Relaxed point defects in Na2Mn8Ca6Si15BH3O45 (P1)

Each is one defect in a periodic cell, named by the atoms that it adds and removes. Nearby atoms may have rearranged, and its site needn't be the most stable one. Unless it was free, the lattice is the bulk crystal's, which may come from another functional.

One Si vacancy (BCa6H3Mn8Na2O45Si14), relaxed in r2SCAN+U:
79
Lattice="9.9292 -0.0621 -0.058 1.3459 5.4666 -8.8768 -0.1515 15.9754 -8.8546" pbc="T T T"
O 7.644 21.144 -17.416
O 2.327 19.781 -15.656
O 2.742 17.262 -15.236
O 7.143 18.439 -15.006
Si 8.728 18.596 -14.757
Si 2.958 18.805 -14.576
O 4.507 19.025 -14.157
Mn 5.688 17.246 -13.806
Ca 1.011 16.44 -13.358
O 7.272 15.921 -13.328
O 7.749 13.361 -13.168
O 4.704 13.588 -13.179
O 9.039 18.066 -13.188
H 8.373 17.375 -12.977
O 2.191 14.503 -12.785
O 4.301 16.201 -12.72
Si 3.742 14.743 -12.428
Si 7.925 14.826 -12.355
O 9.462 15.111 -11.975
Mn 10.766 13.179 -11.613
O 2.313 11.779 -11.174
O 1.643 17.192 -11.221
Ca 5.8 12.482 -11.083
O 7.009 14.709 -10.983
O 2.772 9.289 -10.875
O 3.988 14.455 -10.785
O 7.291 10.607 -10.62
O 9.219 12.091 -10.575
Na 4.768 16.833 -10.517
Si 2.985 10.786 -10.122
B 8.438 11.116 -10.075
Mn 0.359 15.948 -10.123
O 4.539 11.001 -9.788
O 1.533 14.241 -9.767
Mn 6.005 9.212 -9.417
Si 3.083 14.471 -9.387
Si 7.227 14.546 -9.326
O 7.434 7.705 -9.129
O 6.63 13.104 -9.025
O 8.79 14.765 -9.001
Na 1.06 8.44 -8.781
O 8.872 10.613 -8.783
O 4.768 5.481 -8.7
O 2.077 10.805 -8.727
Ca 10.098 12.774 -8.488
O 2.314 6.485 -8.42
O 4.498 8.133 -8.35
O 3.708 13.482 -8.316
Si 3.851 6.716 -8.033
Si 8.024 6.751 -8.012
Mn 5.174 11.98 -7.987
O 9.568 6.934 -7.631
O 6.499 10.246 -7.586
Si 8.066 10.52 -7.346
Mn 0.964 5.307 -7.149
Si 2.308 10.581 -7.087
O 8.299 12.09 -6.787
Ca 6.066 4.406 -6.74
O 1.766 9.151 -6.72
O 3.861 10.803 -6.707
O 7.084 6.805 -6.613
O 4.063 6.587 -6.361
Ca 5.161 8.902 -6.258
O 8.754 9.591 -6.253
O 9.457 4.093 -6.034
Mn 10.16 8.024 -5.883
O 1.58 6.35 -5.36
Si 3.118 6.604 -4.995
Si 7.297 6.632 -4.953
O 6.632 5.215 -4.648
O 8.844 6.78 -4.558
O 2.155 2.826 -4.349
Ca 0.341 4.947 -4.025
O 3.712 5.614 -3.898
Mn 5.183 4.238 -3.551
Si 2.408 2.656 -2.685
O 3.965 2.918 -2.386
H 8.392 2.758 -2.089
H 7.822 2.728 -1.597
